Relaxed point defects in In2TeO6 (P42/mnm)

Each is one defect in a periodic cell, named by the atoms that it adds and removes. Nearby atoms may have rearranged, and its site needn't be the most stable one. Unless it was free, the lattice is the bulk crystal's, which may come from another functional.

Te in place of one O atom (In16O47Te9, charge +4), loosely relaxed in r2SCAN:
72
Lattice="9.611 0 0 0 9.611 0 0 0 9.6313" pbc="T T T"
O 3.596 3.441 0.038
O 1.306 6.125 0.011
Te 9.432 9.527 0.018
O 5.901 1.476 0.137
Te 1.59 1.983 1.301
O 0.79 3.75 1.443
O 8.669 5.544 1.434
O 3.901 5.74 1.413
O 5.775 8.635 1.375
O 3.759 0.523 1.488
O 8.422 0.655 1.512
O 5.785 4.034 1.459
O 0.939 8.82 1.455
In 7.42 2.483 1.58
In 7.217 7.098 1.593
In 2.351 7.216 1.581
In 4.463 2.426 1.777
O 1.25 1.582 3.159
O 6.102 1.621 3.208
In 4.924 9.301 3.216
O 3.319 3.337 3.299
In 9.566 4.843 3.254
In 4.69 5.07 3.269
O 1.403 6.364 3.341
O 8.152 7.941 3.336
In 9.476 9.506 3.268
O 8.151 3.241 3.375
O 6.218 6.448 3.38
O 3.309 7.979 3.363
O 3.64 0.968 4.625
O 1.105 3.791 4.748
O 5.856 3.875 4.712
O 8.384 0.968 4.783
Te 2.436 2.433 4.762
Te 7.108 2.426 4.785
O 8.471 5.73 4.837
Te 2.309 7.219 4.828
Te 7.238 7.198 4.844
O 1.054 8.682 4.812
O 3.617 5.808 4.89
O 5.954 8.656 4.884
O 1.515 1.601 6.243
O 6.104 1.6 6.219
O 3.434 3.269 6.155
O 8.068 3.205 6.261
O 1.361 6.347 6.266
O 6.27 6.385 6.271
O 3.24 8.099 6.266
O 8.21 8.063 6.256
In 4.681 0.023 6.354
In 9.589 0.103 6.405
In 9.589 4.694 6.374
In 4.854 4.847 6.361
In 2.655 2.582 7.943
In 7.062 2.364 8.01
In 2.305 7.202 8
In 7.235 7.227 7.969
O 5.734 3.997 8.142
O 8.691 5.614 8.103
O 3.815 5.661 8.108
O 5.76 8.811 8.1
O 3.763 0.812 8.221
O 8.526 0.817 8.198
O 0.941 3.792 8.21
O 0.943 8.895 8.217
O 8.289 3.334 9.528
Te 9.562 4.784 9.55
Te 4.818 4.943 9.551
O 6.172 6.252 9.561
O 8.315 8.034 9.618
O 3.475 8.077 9.56
Te 4.785 9.454 9.585

Te in place of one O atom (In16O47Te9, charge +6), loosely relaxed in r2SCAN:
72
Lattice="9.611 0 0 0 9.611 0 0 0 9.6313" pbc="T T T"
Te 4.82 9.581 0.014
O 1.359 1.385 0.13
O 6.031 1.455 0.109
O 3.506 8.188 0.09
O 8.368 8.247 0.125
O 8.748 1.005 1.446
O 5.749 4.027 1.436
O 8.684 5.61 1.428
In 7.266 2.649 1.529
In 2.562 2.698 1.469
O 0.963 4.002 1.467
O 3.852 5.549 1.459
In 2.368 6.942 1.496
O 5.829 8.81 1.514
O 3.653 0.808 1.634
In 7.161 7.039 1.584
O 1.01 8.676 1.628
Te 1.827 0.039 3.051
In 8.038 0.138 3.147
In 4.925 0.059 3.221
In 4.837 4.798 3.203
In 9.586 4.852 3.213
O 6.415 1.544 3.325
O 8.289 7.796 3.339
O 3.193 8.268 3.252
O 3.235 3.249 3.385
O 8.113 3.344 3.386
O 1.549 6.302 3.378
O 6.259 6.331 3.406
O 1.129 8.679 4.617
O 3.501 0.957 4.66
O 6.063 8.707 4.726
O 8.607 1.167 4.826
O 1.061 3.763 4.811
O 5.792 3.812 4.813
O 3.775 5.816 4.791
Te 7.253 7.113 4.847
Te 7.211 2.556 4.887
O 8.536 5.709 4.866
Te 2.401 7.088 4.874
Te 2.52 2.601 5.02
O 6.227 1.569 6.218
O 3.323 8.112 6.188
O 8.219 8.074 6.216
O 1.527 1.557 6.263
O 1.427 6.393 6.299
O 6.27 6.469 6.321
In 9.587 0.06 6.37
O 3.451 3.318 6.418
O 8.085 3.315 6.357
In 4.909 9.537 6.42
In 9.596 4.788 6.469
In 4.886 4.912 6.457
In 2.388 2.317 8.103
In 7.108 2.362 8.062
In 2.434 7.304 8.051
In 7.326 7.284 8.067
O 3.868 0.778 8.168
O 8.658 0.894 8.155
O 0.974 3.919 8.174
O 5.812 4.023 8.162
O 3.875 5.734 8.169
O 8.686 5.686 8.174
O 0.947 8.838 8.162
O 5.805 8.775 8.211
O 3.61 3.38 9.504
O 8.337 3.376 9.548
O 1.279 6.242 9.538
Te 9.586 0.079 9.591
Te 0.006 4.797 9.585
Te 4.848 4.86 9.571
O 6.1 6.303 9.593

Te in place of one O atom (In16O47Te9, charge +3, atomic moments summing to 0.8 μB), loosely relaxed in r2SCAN:
72
Lattice="9.611 0 0 0 9.611 0 0 0 9.6313" pbc="T T T"
Te 4.902 0.037 0.023
O 1.356 6.276 0.004
O 1.319 1.406 0.085
O 6.163 1.486 0.071
O 3.632 8.191 0.058
O 8.333 8.203 0.106
O 3.869 0.877 1.44
O 8.664 0.957 1.418
O 5.789 4.078 1.416
O 3.864 5.604 1.428
O 8.706 5.589 1.448
In 2.552 2.564 1.486
In 7.301 2.688 1.527
O 0.987 3.96 1.477
O 1.008 8.741 1.501
In 7.146 6.981 1.576
In 2.476 7.145 1.575
O 5.911 8.864 1.604
In 7.639 0.054 3.056
In 4.623 0.115 3.244
Te 0.974 0.279 3.179
In 4.766 4.754 3.195
In 0.046 4.859 3.243
O 6.271 1.634 3.326
O 3.344 3.172 3.313
O 8.285 7.769 3.329
O 3.39 8.033 3.345
O 8.159 3.313 3.38
O 6.233 6.281 3.386
O 1.509 6.394 3.379
O 1.238 8.737 4.739
O 6.109 8.709 4.65
O 8.441 1.059 4.808
O 1.09 3.87 4.828
O 5.857 3.865 4.818
O 3.734 5.713 4.808
Te 2.514 7.147 4.825
Te 7.223 7.084 4.83
O 3.779 0.961 4.927
Te 2.38 2.393 4.894
Te 7.209 2.553 4.882
O 8.503 5.69 4.868
O 3.466 8.026 6.24
O 8.204 8.028 6.22
O 6.265 1.627 6.281
O 3.319 3.248 6.288
O 8.162 3.32 6.325
O 6.229 6.425 6.303
O 1.455 6.49 6.258
In 9.546 0.028 6.392
O 1.408 1.529 6.39
In 0.071 4.832 6.449
In 4.801 4.809 6.429
In 4.929 9.589 6.42
In 2.463 7.3 8.049
In 7.311 7.251 8.044
In 2.425 2.332 8.059
In 7.202 2.415 8.054
O 3.852 5.691 8.149
O 3.938 0.825 8.193
O 8.642 0.839 8.172
O 1.047 3.987 8.188
O 5.796 4.015 8.156
O 8.758 5.714 8.184
O 0.936 8.778 8.181
O 5.878 8.821 8.205
O 3.591 3.384 9.534
O 8.396 3.414 9.544
Te 9.591 0.022 9.607
Te 0.087 4.829 9.612
Te 4.823 4.855 9.569
O 6.092 6.299 9.559

Te in place of one O atom (In16O47Te9, charge +5, atomic moments summing to 0.8 μB), loosely relaxed in r2SCAN:
72
Lattice="9.611 0 0 0 9.611 0 0 0 9.6313" pbc="T T T"
O 1.274 6.183 0.005
O 3.563 3.357 0.105
O 5.932 1.468 0.157
O 8.633 0.79 1.404
Te 1.679 2.104 1.397
O 8.639 5.534 1.427
O 3.864 5.698 1.418
O 5.745 8.656 1.385
O 0.929 8.824 1.384
O 3.71 0.578 1.473
O 0.838 3.829 1.477
O 5.799 4.046 1.464
In 7.481 2.54 1.571
In 7.137 7.046 1.6
In 2.359 7.211 1.572
In 4.6 2.388 1.868
O 1.282 1.585 3.203
O 6.179 1.579 3.194
In 4.908 9.282 3.229
In 9.485 9.507 3.241
O 3.302 3.31 3.275
In 9.567 4.875 3.264
In 4.662 5.077 3.282
O 1.388 6.394 3.33
O 8.118 7.974 3.3
O 8.177 3.25 3.383
O 6.184 6.46 3.395
O 3.309 7.964 3.351
O 3.659 0.978 4.623
O 5.842 3.838 4.692
O 8.416 0.972 4.768
Te 2.432 2.427 4.783
Te 7.132 2.42 4.791
O 1.115 3.8 4.758
O 8.46 5.754 4.83
Te 2.302 7.222 4.826
Te 7.233 7.222 4.837
O 1.058 8.696 4.788
O 3.587 5.79 4.902
O 5.952 8.671 4.892
O 6.142 1.585 6.227
O 3.444 3.248 6.167
O 6.241 6.372 6.237
O 1.518 1.589 6.259
O 8.073 3.214 6.267
O 1.339 6.377 6.263
O 3.245 8.102 6.256
O 8.187 8.068 6.273
In 4.681 0.04 6.359
In 9.595 0.087 6.382
In 9.586 4.715 6.373
In 4.856 4.817 6.358
In 2.632 2.58 7.949
In 7.15 7.176 7.948
In 7.073 2.355 8.018
In 2.345 7.175 7.986
O 3.769 5.582 8.117
O 8.666 5.63 8.093
O 5.756 8.823 8.107
O 3.76 0.821 8.216
O 8.6 0.828 8.226
O 0.961 3.846 8.21
O 5.693 3.947 8.161
O 0.953 8.866 8.212
O 8.326 3.343 9.508
Te 9.558 4.824 9.535
Te 4.78 4.891 9.568
O 6.103 6.232 9.554
O 8.214 7.981 9.62
O 3.474 8.079 9.56
Te 9.39 9.383 9.594
Te 4.768 9.475 9.581

Te in place of one In atom (In15O48Te9, charge +3), loosely relaxed in r2SCAN:
72
Lattice="9.611 0 0 0 9.611 0 0 0 9.6313" pbc="T T T"
O 6.223 1.331 0.005
O 8.281 3.391 0.006
O 1.329 6.224 0.004
O 3.387 8.285 0.006
O 1.34 1.339 0.055
O 8.274 8.275 0.056
O 3.92 0.915 1.454
O 0.91 3.922 1.453
O 5.686 3.924 1.461
O 3.925 5.689 1.461
O 8.7 5.695 1.454
O 5.69 8.702 1.454
In 2.433 2.437 1.566
In 7.168 2.444 1.578
In 2.443 7.168 1.577
In 7.176 7.18 1.566
O 8.752 0.864 1.672
O 0.862 8.75 1.672
Te 0 0.002 3.235
In 4.804 0.003 3.206
In 4.806 4.806 3.21
In 9.609 4.807 3.206
O 1.39 1.386 3.295
O 6.319 1.506 3.349
O 8.101 3.298 3.349
O 1.508 6.317 3.349
O 3.292 8.108 3.349
O 8.223 8.227 3.295
O 3.238 3.242 3.361
O 6.374 6.371 3.361
O 8.671 0.946 4.65
O 0.939 8.669 4.651
O 3.728 1.021 4.798
Te 7.165 2.447 4.775
O 1.013 3.723 4.796
O 5.818 3.788 4.812
O 3.792 5.824 4.81
O 8.596 5.889 4.798
Te 2.446 7.166 4.774
O 5.884 8.593 4.796
Te 2.398 2.4 4.86
Te 7.212 7.213 4.862
O 6.402 1.445 6.216
O 8.163 3.215 6.215
O 1.45 6.397 6.216
O 3.214 8.165 6.215
O 1.486 1.485 6.285
O 3.288 3.295 6.28
O 6.321 6.32 6.281
O 8.123 8.129 6.285
In 4.806 0.001 6.403
In 0.001 4.807 6.403
In 4.805 4.807 6.425
In 9.609 0.003 6.454
In 7.199 2.416 8.029
In 2.415 7.201 8.028
In 2.405 2.407 8.052
In 7.206 7.208 8.053
O 3.928 0.916 8.165
O 8.71 0.904 8.21
O 0.912 3.928 8.167
O 5.704 3.907 8.164
O 3.907 5.707 8.165
O 8.697 5.685 8.166
O 0.902 8.71 8.208
O 5.682 8.698 8.167
Te 0.002 0.002 9.621
Te 4.805 0.004 9.628
O 3.444 3.448 9.615
Te 4.806 4.807 9.617
Te 9.61 4.808 9.628
O 6.167 6.167 9.616

Te in place of one In atom (In15O48Te9, charge +1), loosely relaxed in r2SCAN:
72
Lattice="9.611 0 0 0 9.611 0 0 0 9.6313" pbc="T T T"
O 1.355 1.365 0.008
O 8.263 3.421 0
O 3.425 8.26 0.001
O 8.251 8.256 0.01
O 5.694 3.917 1.449
O 3.916 0.904 1.456
O 8.726 0.888 1.487
O 0.904 3.916 1.456
O 3.916 5.696 1.451
O 8.711 5.699 1.455
O 0.889 8.728 1.475
O 5.7 8.711 1.457
In 2.428 2.428 1.575
In 7.189 2.423 1.582
In 2.422 7.189 1.582
In 7.182 7.182 1.576
Te 0.002 0.001 3.225
In 4.806 0.001 3.219
In 0 4.808 3.218
In 4.805 4.804 3.212
O 1.491 1.49 3.352
O 6.323 1.504 3.355
O 3.288 3.293 3.352
O 8.105 3.292 3.354
O 1.497 6.33 3.355
O 6.318 6.319 3.353
O 3.285 8.113 3.354
O 8.118 8.119 3.353
O 3.765 1.043 4.81
O 8.595 1.022 4.777
Te 2.42 2.422 4.837
Te 7.184 2.429 4.807
O 1.037 3.763 4.809
O 5.829 3.778 4.813
O 3.775 5.834 4.81
O 8.57 5.847 4.811
Te 2.425 7.188 4.807
Te 7.19 7.191 4.836
O 1.02 8.596 4.786
O 5.846 8.572 4.81
O 1.505 1.504 6.268
O 6.339 1.489 6.257
O 3.301 3.305 6.284
O 8.121 3.28 6.257
O 1.491 6.336 6.26
O 6.308 6.309 6.285
O 3.28 8.121 6.259
O 8.107 8.107 6.268
In 4.807 0.003 6.408
In 9.607 0.004 6.427
In 0.001 4.808 6.408
In 4.803 4.809 6.414
In 2.4 2.4 8.04
In 7.198 2.418 8.035
In 2.413 7.203 8.036
In 7.213 7.213 8.042
O 3.917 0.903 8.173
O 8.706 0.904 8.163
O 0.904 3.918 8.17
O 5.699 3.911 8.166
O 3.908 5.703 8.167
O 8.708 5.694 8.172
O 0.901 8.712 8.162
O 5.695 8.708 8.17
Te 0 0.002 9.589
Te 4.809 0.001 9.628
O 6.193 1.351 9.63
O 3.443 3.445 9.616
Te 0.003 4.807 9.628
Te 4.805 4.807 9.618
O 1.354 6.19 9.63
O 6.166 6.168 9.616

Te in place of one In atom (In15O48Te9, charge +2, atomic moments summing to 0.9 μB), loosely relaxed in r2SCAN:
72
Lattice="9.611 0 0 0 9.611 0 0 0 9.6313" pbc="T T T"
O 6.212 1.338 0.001
O 1.348 1.352 0.032
O 8.276 3.401 0.002
O 1.337 6.213 0.001
O 3.401 8.277 0.002
O 8.26 8.264 0.033
O 3.919 0.912 1.454
O 0.909 3.922 1.454
O 5.691 3.921 1.456
O 3.92 5.692 1.457
O 8.701 5.694 1.454
O 5.692 8.705 1.454
O 8.739 0.874 1.588
In 2.429 2.433 1.57
In 7.179 2.434 1.58
In 2.433 7.179 1.579
In 7.178 7.182 1.571
O 0.872 8.74 1.584
Te 0 0.001 3.234
In 4.805 0.002 3.212
In -0.001 4.808 3.211
In 4.806 4.806 3.211
O 1.438 1.436 3.326
O 1.5 6.324 3.35
O 3.288 8.112 3.35
O 8.175 8.175 3.326
O 6.323 1.501 3.351
O 3.263 3.266 3.357
O 8.109 3.291 3.351
O 6.347 6.347 3.357
O 8.637 0.977 4.713
O 0.975 8.637 4.713
O 3.746 1.031 4.804
Te 2.407 2.41 4.85
Te 7.178 2.434 4.787
O 1.027 3.745 4.802
O 5.827 3.782 4.811
O 3.782 5.83 4.811
O 8.582 5.868 4.804
Te 2.434 7.178 4.786
Te 7.203 7.205 4.85
O 5.866 8.583 4.803
O 6.374 1.464 6.235
O 8.147 3.241 6.234
O 1.465 6.373 6.235
O 3.24 8.148 6.234
O 1.495 1.495 6.279
O 3.296 3.3 6.281
O 6.314 6.316 6.282
O 8.117 8.119 6.279
In 0 0.001 6.445
In 4.806 0.002 6.404
In 0.001 4.807 6.404
In 4.806 4.807 6.418
In 2.402 2.404 8.047
In 7.199 2.416 8.031
In 2.415 7.2 8.031
In 7.209 7.211 8.047
O 3.926 0.913 8.168
O 8.708 0.904 8.188
O 0.911 3.928 8.168
O 5.703 3.909 8.165
O 3.908 5.704 8.165
O 8.699 5.686 8.168
O 0.903 8.709 8.188
O 5.684 8.701 8.168
Te 0 0.001 9.607
Te 4.805 0.004 9.628
O 3.445 3.447 9.616
Te -0.001 4.809 9.628
Te 4.806 4.806 9.619
O 6.166 6.167 9.615

In in place of one O atom (In17O47Te8, charge +1), loosely relaxed in r2SCAN:
72
Lattice="9.611 0 0 0 9.611 0 0 0 9.6313" pbc="T T T"
O 6.162 1.351 0.025
O 3.385 8.294 0.028
O 8.221 8.277 0.033
O 1.389 1.332 0.081
O 8.674 0.971 1.368
O 5.667 3.924 1.437
O 3.975 5.773 1.4
O 5.716 8.643 1.39
O 3.954 0.887 1.524
O 0.815 3.9 1.461
O 8.744 5.743 1.459
In 2.355 7.107 1.549
O 0.841 8.684 1.497
In 7.198 2.5 1.562
In 2.455 2.588 1.575
In 7.175 7.118 1.556
In 9.152 0.12 3.185
In 2.258 0.303 3.177
In 4.769 4.83 3.191
In 9.59 4.858 3.219
In 5.192 9.478 3.215
O 6.589 1.413 3.343
O 3.144 3.546 3.286
O 3.325 8.065 3.31
O 7.918 8.131 3.336
O 8.068 3.389 3.369
O 6.327 6.244 3.375
O 1.537 6.291 3.364
O 3.897 0.838 4.573
O 1.103 8.628 4.717
Te 7.222 2.476 4.84
O 5.741 3.688 4.768
O 3.811 5.873 4.845
O 8.623 5.93 4.79
Te 2.406 7.148 4.845
Te 7.19 7.157 4.846
O 8.724 1.224 4.899
Te 2.245 2.603 4.938
O 0.887 3.934 4.911
O 5.797 8.433 4.923
O 6.343 1.469 6.227
O 8.123 8.137 6.23
O 3.252 3.385 6.341
O 7.995 3.401 6.316
O 6.412 6.225 6.323
O 1.47 6.351 6.296
O 3.254 8.127 6.266
In 4.722 0.057 6.371
In 4.847 4.799 6.414
In 0.058 9.609 6.422
O 1.502 1.506 6.47
In 9.497 4.912 6.475
In 7.186 2.348 8.043
In 2.428 7.223 8.048
In 7.22 7.32 8.034
In 2.358 2.414 8.123
O 3.946 5.739 8.146
O 5.641 8.726 8.138
O 3.91 0.939 8.181
O 8.721 0.883 8.173
O 0.824 3.912 8.179
O 5.665 3.853 8.167
O 8.707 5.799 8.215
O 0.873 8.667 8.187
Te 4.786 0.005 9.617
O 3.416 3.512 9.602
O 8.179 3.503 9.598
Te 4.827 4.832 9.588
Te 9.576 4.82 9.62
O 1.384 6.122 9.6
O 6.221 6.141 9.564
Te 0.006 9.603 9.623

In in place of one O atom (In17O47Te8, charge +3), loosely relaxed in r2SCAN:
72
Lattice="9.611 0 0 0 9.611 0 0 0 9.6313" pbc="T T T"
Te 0.049 0.046 0.025
Te 9.591 4.778 0.021
O 1.374 1.452 0.094
O 8.253 3.401 0.068
O 1.374 6.106 0.075
O 8.291 8.308 0.1
O 5.654 3.885 1.409
O 3.913 5.64 1.442
O 8.676 5.731 1.437
O 1.043 8.736 1.411
O 3.923 0.886 1.46
In 2.688 2.564 1.466
O 5.694 8.735 1.468
O 8.823 0.915 1.647
In 7.071 2.348 1.558
O 0.856 3.843 1.635
In 2.529 7.185 1.579
In 7.087 7.178 1.584
In 0.22 2.194 3.114
In 4.823 4.77 3.21
In 0.129 8.876 3.226
In 4.812 9.604 3.231
O 3.362 3.223 3.321
O 8.076 3.35 3.323
In 9.491 5.146 3.258
O 6.275 1.538 3.369
O 6.251 6.276 3.399
O 1.309 6.664 3.366
O 7.989 7.978 3.358
O 3.352 8.071 3.379
O 8.682 1.086 4.635
O 0.938 3.81 4.663
Te 2.45 2.367 4.849
Te 7.158 2.401 4.836
O 3.648 5.747 4.756
O 5.823 8.584 4.813
O 3.777 0.981 4.858
O 5.834 3.764 4.852
O 8.468 5.84 4.921
Te 2.463 7.23 4.871
Te 7.1 7.182 4.88
O 1.226 8.758 4.934
O 8.147 3.236 6.248
O 3.265 3.32 6.247
O 8.089 8.148 6.245
O 6.39 1.424 6.27
O 1.426 1.586 6.319
O 1.452 6.362 6.258
O 6.234 6.369 6.348
O 3.395 8.006 6.327
In 9.557 0.071 6.432
In 0.02 4.772 6.42
In 4.761 4.846 6.404
In 4.836 9.566 6.448
In 2.373 2.361 8.026
In 7.216 2.434 8.042
O 5.739 3.949 8.128
In 2.349 7.191 8.066
In 7.292 7.256 8.069
O 3.901 0.873 8.174
O 8.733 0.944 8.232
O 0.882 3.892 8.205
O 3.91 5.737 8.161
O 8.72 5.686 8.197
O 5.746 8.712 8.198
O 0.921 8.774 8.193
O 3.474 3.484 9.479
O 6.166 1.352 9.599
Te 4.839 4.839 9.571
O 6.184 6.187 9.609
O 3.469 8.217 9.616
Te 4.807 9.588 9.617

In in place of one O atom (In17O47Te8, charge +5), loosely relaxed in r2SCAN:
72
Lattice="9.611 0 0 0 9.611 0 0 0 9.6313" pbc="T T T"
Te 0.064 0.025 0.018
Te 9.556 4.792 0.022
O 6.109 6.281 0.005
O 3.47 8.19 0.018
O 8.291 3.345 0.125
O 1.324 6.122 0.054
O 8.301 8.313 0.095
O 1.332 1.492 0.219
O 5.67 3.938 1.434
O 8.62 5.729 1.41
O 1.036 8.746 1.446
O 3.89 0.916 1.469
In 6.943 2.312 1.527
In 2.782 2.694 1.473
O 3.807 5.523 1.457
O 5.724 8.819 1.455
O 8.744 0.863 1.63
O 0.902 3.909 1.634
In 2.494 7.151 1.586
In 7.067 7.22 1.589
In 0.078 2.294 2.805
In 4.846 4.797 3.228
In 9.382 5.229 3.239
In 0.091 8.976 3.246
In 4.793 9.582 3.208
O 8.025 3.429 3.313
O 6.274 1.538 3.379
O 3.455 3.073 3.401
O 6.228 6.333 3.423
O 1.366 6.521 3.384
O 8.063 7.885 3.359
O 3.358 8.021 3.379
O 1.065 3.349 4.378
O 8.774 1.108 4.522
O 3.682 0.913 4.846
Te 7.175 2.409 4.823
O 3.654 5.679 4.779
O 5.864 8.657 4.8
O 5.838 3.769 4.876
Te 2.467 7.179 4.86
Te 7.103 7.225 4.889
O 1.22 8.706 4.92
Te 2.626 2.445 5.006
O 8.427 5.794 4.959
O 8.237 3.193 6.22
O 1.463 6.273 6.245
O 8.126 8.16 6.238
O 6.412 1.431 6.256
O 1.519 1.585 6.291
O 3.391 7.965 6.312
In 9.595 0.085 6.402
O 3.322 3.393 6.406
In 4.843 4.903 6.443
O 6.24 6.45 6.37
In 9.525 4.859 6.499
In 4.841 9.539 6.457
In 7.244 2.435 8.037
In 2.302 2.335 8.112
In 2.359 7.185 8.065
In 7.276 7.318 8.09
O 3.817 0.827 8.154
O 8.787 0.959 8.214
O 0.843 3.897 8.199
O 5.842 4.032 8.153
O 3.894 5.727 8.174
O 8.632 5.681 8.235
O 5.728 8.742 8.204
O 0.962 8.801 8.185
O 3.569 3.432 9.421
O 6.093 1.392 9.532
Te 4.851 4.867 9.574
Te 4.758 9.602 9.611

In in place of one O atom (In17O47Te8, charge +2, atomic moments summing to 0.8 μB), loosely relaxed in r2SCAN:
72
Lattice="9.611 0 0 0 9.611 0 0 0 9.6313" pbc="T T T"
Te 0.014 0.029 0.008
O 6.135 1.363 0.049
O 3.384 8.284 0.044
Te 4.779 9.61 0.004
O 1.403 1.366 0.079
O 8.26 8.285 0.069
O 8.697 1.012 1.392
O 5.649 3.923 1.434
O 3.949 5.737 1.406
O 5.709 8.661 1.416
In 2.49 2.634 1.512
O 0.837 3.919 1.46
O 8.737 5.737 1.458
In 2.352 7.089 1.545
O 3.9 0.88 1.563
In 7.193 2.522 1.568
In 7.159 7.108 1.568
O 0.881 8.761 1.569
In 2.223 0.272 3.119
In 9.052 0.116 3.205
In 4.768 4.823 3.199
In 9.586 4.854 3.221
In 5.167 9.499 3.242
O 3.188 3.442 3.303
O 3.332 8.082 3.312
O 7.907 8.092 3.342
O 6.59 1.405 3.354
O 8.071 3.379 3.374
O 6.309 6.24 3.388
O 1.533 6.295 3.359
O 3.837 0.898 4.623
O 1.097 8.665 4.674
O 5.747 3.692 4.772
O 3.791 5.863 4.838
O 8.614 5.906 4.804
Te 2.401 7.155 4.837
O 8.728 1.221 4.91
Te 2.294 2.534 4.883
Te 7.223 2.481 4.851
O 0.935 3.877 4.872
Te 7.176 7.139 4.861
O 5.793 8.447 4.927
O 6.342 1.473 6.235
O 8.121 8.134 6.231
O 3.283 3.326 6.277
O 8.014 3.39 6.32
O 6.39 6.238 6.339
O 1.45 6.371 6.282
O 3.24 8.14 6.255
In 4.741 0.045 6.397
O 1.532 1.481 6.391
In 4.836 4.799 6.41
In 0.05 9.597 6.424
In 9.539 4.87 6.458
In 2.423 7.232 8.043
In 7.244 7.321 8.048
In 2.362 2.407 8.07
In 7.178 2.353 8.051
O 3.941 5.749 8.137
O 3.895 0.921 8.193
O 8.731 0.902 8.181
O 0.844 3.909 8.179
O 5.675 3.869 8.158
O 8.716 5.787 8.193
O 0.894 8.706 8.205
O 5.657 8.728 8.164
O 3.428 3.516 9.543
O 8.186 3.5 9.598
Te 4.831 4.841 9.575
Te 9.575 4.825 9.613
O 1.367 6.147 9.593
O 6.216 6.156 9.569

In in place of one O atom (In17O47Te8, charge +4, atomic moments summing to 0.7 μB), loosely relaxed in r2SCAN:
72
Lattice="9.611 0 0 0 9.611 0 0 0 9.6313" pbc="T T T"
Te 0.054 0.027 0.015
Te 9.576 4.777 0.008
O 1.376 1.428 0.098
O 8.267 3.375 0.071
O 1.36 6.089 0.078
O 8.277 8.327 0.117
O 5.679 3.938 1.432
O 3.901 5.637 1.444
O 8.642 5.716 1.407
O 1.038 8.735 1.42
O 3.914 0.873 1.463
In 7.033 2.353 1.548
In 2.672 2.541 1.453
O 5.704 8.752 1.458
O 0.864 3.853 1.642
In 2.522 7.193 1.578
In 7.068 7.173 1.588
O 8.824 0.925 1.654
In 0.171 2.283 3.048
In 4.8 4.793 3.213
In 9.44 5.216 3.239
In 0.085 8.998 3.22
In 4.822 9.584 3.218
O 3.33 3.176 3.34
O 8.029 3.409 3.334
O 6.28 1.538 3.369
O 6.235 6.306 3.42
O 1.399 6.553 3.367
O 8.053 7.896 3.354
O 3.347 8.071 3.388
O 8.715 1.122 4.606
O 0.983 3.664 4.628
O 3.751 0.976 4.832
Te 7.131 2.417 4.838
O 5.804 3.775 4.842
O 3.677 5.732 4.784
O 5.865 8.628 4.811
Te 2.531 2.421 4.93
O 8.455 5.803 4.949
Te 2.465 7.208 4.862
Te 7.109 7.193 4.886
O 1.194 8.714 4.914
O 8.144 3.235 6.244
O 1.466 6.302 6.242
O 8.111 8.149 6.238
O 6.366 1.439 6.266
O 1.491 1.557 6.293
O 3.309 3.352 6.324
O 3.358 8.017 6.323
In 9.585 0.056 6.417
In 9.594 4.782 6.437
In 4.817 4.871 6.433
O 6.252 6.403 6.367
In 4.827 9.552 6.448
In 7.22 2.42 8.042
In 2.379 2.368 8.061
In 2.341 7.171 8.061
In 7.308 7.286 8.078
O 3.888 0.866 8.166
O 8.754 0.939 8.212
O 0.869 3.875 8.192
O 5.767 3.964 8.151
O 3.882 5.714 8.167
O 8.702 5.681 8.194
O 0.907 8.748 8.182
O 5.759 8.73 8.188
O 3.506 3.465 9.495
O 6.149 1.359 9.587
Te 4.84 4.851 9.575
O 6.153 6.232 9.591
O 3.469 8.207 9.604
Te 4.8 9.584 9.606

In in place of one Te atom (In17O48Te7, charge -3), loosely relaxed in r2SCAN:
72
Lattice="9.611 0 0 0 9.611 0 0 0 9.6313" pbc="T T T"
In 0.001 0.003 0
O 1.48 1.504 0.004
O 8.249 3.457 0
Te 0.002 4.805 0
Te 4.808 4.808 0
O 6.146 6.146 0.002
O 1.365 6.153 -0.001
O 3.462 8.243 0.002
Te 4.805 9.61 0
O 3.942 0.909 1.472
O 0.913 3.947 1.474
O 5.712 3.9 1.462
O 3.9 5.71 1.464
O 8.701 5.668 1.472
O 5.669 8.703 1.473
In 2.385 2.385 1.581
In 7.233 2.375 1.599
In 2.378 7.231 1.602
In 7.237 7.237 1.581
O 8.643 0.947 1.654
O 0.961 8.656 1.652
In 0.003 0.002 3.201
In 4.805 0.001 3.224
In 4.809 4.808 3.211
In 9.61 4.806 3.224
O 6.312 6.314 3.348
O 1.523 1.526 3.386
O 6.24 1.563 3.385
O 3.302 3.302 3.352
O 8.051 3.366 3.383
O 1.56 6.245 3.387
O 3.368 8.049 3.386
O 8.093 8.088 3.39
O 3.765 1.031 4.815
O 8.546 1.063 4.815
Te 2.409 2.411 4.815
Te 7.188 2.424 4.813
O 1.033 3.769 4.815
O 5.817 3.798 4.815
O 3.796 5.814 4.816
O 8.578 5.842 4.816
Te 2.424 7.188 4.817
Te 7.203 7.201 4.815
O 1.066 8.549 4.815
O 5.847 8.58 4.815
O 1.521 1.524 6.242
O 6.242 1.563 6.245
O 8.052 3.367 6.244
O 1.561 6.245 6.248
O 3.37 8.049 6.246
O 8.091 8.087 6.243
O 3.301 3.299 6.282
O 6.311 6.312 6.28
In -0.001 0.001 6.429
In 4.806 0.001 6.407
In 0.001 4.806 6.407
In 4.806 4.805 6.419
O 8.65 0.955 7.977
In 7.235 2.379 8.028
In 2.379 7.235 8.031
In 7.231 7.231 8.05
O 0.966 8.663 7.978
In 2.379 2.378 8.051
O 3.939 0.906 8.159
O 0.912 3.946 8.157
O 5.714 3.903 8.167
O 3.903 5.712 8.168
O 8.701 5.666 8.159
O 5.666 8.7 8.157
O 6.147 1.367 9.628
O 3.471 3.467 9.629
O 8.121 8.123 9.627
